Relaxed structures: Fm-3m Au(111) on I4/mmm Sr2ZnN2(001)

12 cells of Au(111) on 6 of Sr2ZnN2(001), with [10-1] along [2-10]; the film is strained by +3.9% and −3.0% in the plane and −0.6% along its normal. The learned potential PET-MAD placed the film on the substrate, for up to three pairs of terminations. DFT then relaxed up to 6 Å on each side of the interface, with the rest of the substrate held and the rest of the film rigid, and the same atoms of each slab alone.

The interface (Au60N48Sr48Zn24), relaxed in r2SCAN+rVV10:
180
Lattice="3.8412 7.6824 0 -7.6824 7.6824 0 0 0 50.4" pbc="T T F"
Sr -3.836 3.843 7.196
Sr 0.005 3.843 7.196
Sr -7.677 7.684 7.196
Sr -3.836 7.684 7.196
Sr 0.005 7.684 7.196
Sr -3.836 11.525 7.196
N -1.917 1.92 7.486
N -5.758 5.762 7.486
N -1.917 5.762 7.486
N 1.924 5.762 7.486
N -5.758 9.603 7.486
N -1.917 9.603 7.486
Zn -1.919 1.922 9.306
Zn -5.76 5.763 9.306
Zn -1.919 5.763 9.306
Zn 1.922 5.763 9.306
Zn -5.76 9.604 9.306
Zn -1.919 9.604 9.306
N -1.921 1.92 11.13
N -5.763 5.762 11.13
N -1.921 5.762 11.13
N 1.92 5.762 11.13
N -5.763 9.603 11.13
N -1.921 9.603 11.13
Sr -0.004 3.841 11.312
Sr -3.845 7.682 11.312
Sr -0.004 7.682 11.312
Sr 3.837 7.682 11.312
Sr -3.845 11.523 11.312
Sr -0.004 11.523 11.312
Sr -1.921 1.921 13.656
Sr -5.762 5.762 13.656
Sr -1.921 5.762 13.656
Sr 1.921 5.762 13.656
Sr -5.762 9.603 13.656
Sr -1.921 9.603 13.656
N 0 0 13.852
N -3.841 3.841 13.852
N 0 3.841 13.852
N -3.841 7.682 13.852
N 0 7.682 13.852
N -3.841 11.524 13.852
Zn 0 0 15.678
Zn -3.841 3.841 15.678
Zn 0 3.841 15.678
Zn -3.841 7.682 15.678
Zn 0 7.682 15.678
Zn -3.841 11.524 15.678
N 0 0 17.505
N -3.841 3.841 17.505
N 0 3.841 17.505
N -3.841 7.682 17.505
N 0 7.682 17.505
N -3.841 11.524 17.505
Sr -1.921 1.921 17.701
Sr -5.762 5.762 17.701
Sr -1.921 5.762 17.701
Sr 1.921 5.762 17.701
Sr -5.762 9.603 17.701
Sr -1.921 9.603 17.701
Sr 0 0 20.048
Sr -3.841 3.841 20.048
Sr 0 3.841 20.048
Sr -3.841 7.682 20.048
Sr 0 7.682 20.048
Sr -3.841 11.524 20.048
N -1.921 1.921 20.244
N -5.762 5.762 20.244
N -1.921 5.762 20.244
N 1.921 5.762 20.244
N -5.762 9.603 20.244
N -1.921 9.603 20.244
Zn -1.921 1.921 22.07
Zn -5.762 5.762 22.07
Zn -1.921 5.762 22.07
Zn 1.921 5.762 22.07
Zn -5.762 9.603 22.07
Zn -1.921 9.603 22.07
N -1.921 1.921 23.897
N -5.762 5.762 23.897
N -1.921 5.762 23.897
N 1.921 5.762 23.897
N -5.762 9.603 23.897
N -1.921 9.603 23.897
Sr 0 0 24.093
Sr -3.841 3.841 24.093
Sr 0 3.841 24.093
Sr -3.841 7.682 24.093
Sr 0 7.682 24.093
Sr -3.841 11.524 24.093
Sr -1.92 1.92 26.462
Sr -1.919 5.761 26.462
Sr 1.921 5.761 26.462
Sr -5.761 9.601 26.462
Sr -1.921 9.602 26.462
Sr -1.921 13.443 26.462
N 0 -0.001 26.593
N -3.841 3.84 26.594
N 0 3.841 26.604
N -3.841 7.682 26.594
N 0 7.682 26.595
N -3.842 11.522 26.604
Zn 0.004 3.838 28.432
Zn -3.841 7.675 28.421
Zn 0 7.685 28.422
Zn 3.84 7.679 28.419
Zn -3.846 11.519 28.432
Zn 0 11.521 28.42
N -0.003 3.837 30.228
N -3.843 7.673 30.213
N -0.002 7.682 30.215
N 3.839 7.676 30.211
N -3.84 11.518 30.227
N -0.001 11.52 30.214
Sr -1.933 5.75 30.726
Sr 1.928 5.752 30.717
Sr -5.765 9.595 30.717
Sr -1.908 9.599 30.724
Sr 1.918 9.603 30.73
Sr -1.913 13.428 30.733
Au 0.481 3.748 33.596
Au -4.323 11.406 33.594
Au -0.79 1.179 33.713
Au -2.401 3.75 33.667
Au -4.012 6.287 33.686
Au -2.733 8.843 33.737
Au 0.158 8.872 33.668
Au -1.444 11.413 33.666
Au -3.07 13.977 33.73
Au -1.124 6.316 33.757
Au 1.741 6.32 33.787
Au -5.603 8.836 33.77
Au 0.623 2.085 36.074
Au -3.835 4.617 36.07
Au -0.939 4.612 36.065
Au 1.934 4.601 36.054
Au -5.441 7.167 36.096
Au -2.575 7.18 36.097
Au 0.308 7.204 36.106
Au 3.204 7.191 36.106
Au -4.168 9.761 36.08
Au -1.282 9.752 36.072
Au 1.589 9.758 36.065
Au -2.883 12.289 36.061
Au -0.81 2.956 38.41
Au -5.291 5.517 38.41
Au -2.41 5.517 38.41
Au 0.47 5.517 38.41
Au -6.892 8.078 38.41
Au -4.011 8.078 38.41
Au -1.13 8.078 38.41
Au 1.751 8.078 38.41
Au -5.611 10.638 38.41
Au -2.731 10.638 38.41
Au 0.15 10.638 38.41
Au -4.331 13.199 38.41
Au -0.687 1.253 40.762
Au -2.287 3.814 40.762
Au 0.594 3.814 40.762
Au -3.888 6.375 40.762
Au -1.007 6.375 40.762
Au 1.874 6.375 40.762
Au -5.488 8.935 40.762
Au -2.607 8.935 40.762
Au 0.274 8.935 40.762
Au -4.208 11.496 40.762
Au -1.327 11.496 40.762
Au -2.927 14.057 40.762
Au 0.72 2.119 43.172
Au -3.762 4.679 43.172
Au -0.881 4.679 43.172
Au 2 4.679 43.172
Au -5.362 7.24 43.172
Au -2.481 7.24 43.172
Au 0.4 7.24 43.172
Au 3.281 7.24 43.172
Au -4.082 9.801 43.172
Au -1.201 9.801 43.172
Au 1.68 9.801 43.172
Au -2.801 12.362 43.172

The strained slab of Fm-3m Au(111) alone (Au60), relaxed in r2SCAN+rVV10:
60
Lattice="3.8412 7.6824 0 -7.6824 7.6824 0 0 0 23.04" pbc="T T F"
Au -0.81 1.164 6.823
Au -2.407 3.726 6.823
Au 0.473 3.724 6.823
Au -4.011 6.287 6.823
Au -1.13 6.288 6.823
Au 1.751 6.286 6.823
Au -5.611 8.846 6.823
Au -2.73 8.848 6.822
Au 0.15 8.849 6.823
Au -4.329 11.407 6.823
Au -1.447 11.408 6.822
Au -3.05 13.968 6.823
Au 0.639 2.051 9.182
Au -3.842 4.612 9.182
Au -0.961 4.613 9.182
Au 1.92 4.612 9.182
Au -5.444 7.173 9.182
Au -2.563 7.174 9.182
Au 0.318 7.174 9.182
Au 3.199 7.173 9.182
Au -4.163 9.733 9.182
Au -1.282 9.734 9.182
Au 1.599 9.734 9.182
Au -2.882 12.294 9.182
Au -0.805 2.943 11.523
Au -5.286 5.504 11.523
Au -2.405 5.504 11.523
Au 0.475 5.504 11.523
Au -6.887 8.065 11.523
Au -4.006 8.065 11.523
Au -1.125 8.065 11.523
Au 1.756 8.065 11.523
Au -5.606 10.626 11.523
Au -2.725 10.626 11.523
Au 0.155 10.626 11.523
Au -4.326 13.187 11.523
Au -0.682 1.241 13.875
Au -2.282 3.801 13.875
Au 0.599 3.801 13.875
Au -3.883 6.362 13.875
Au -1.002 6.362 13.875
Au 1.879 6.362 13.875
Au -5.483 8.923 13.875
Au -2.602 8.923 13.875
Au 0.279 8.923 13.875
Au -4.203 11.484 13.875
Au -1.322 11.484 13.875
Au -2.922 14.045 13.875
Au 0.725 2.106 16.285
Au -3.757 4.667 16.285
Au -0.876 4.667 16.285
Au 2.005 4.667 16.285
Au -5.357 7.228 16.285
Au -2.476 7.228 16.285
Au 0.405 7.228 16.285
Au 3.286 7.228 16.285
Au -4.077 9.789 16.285
Au -1.196 9.789 16.285
Au 1.685 9.789 16.285
Au -2.796 12.349 16.285
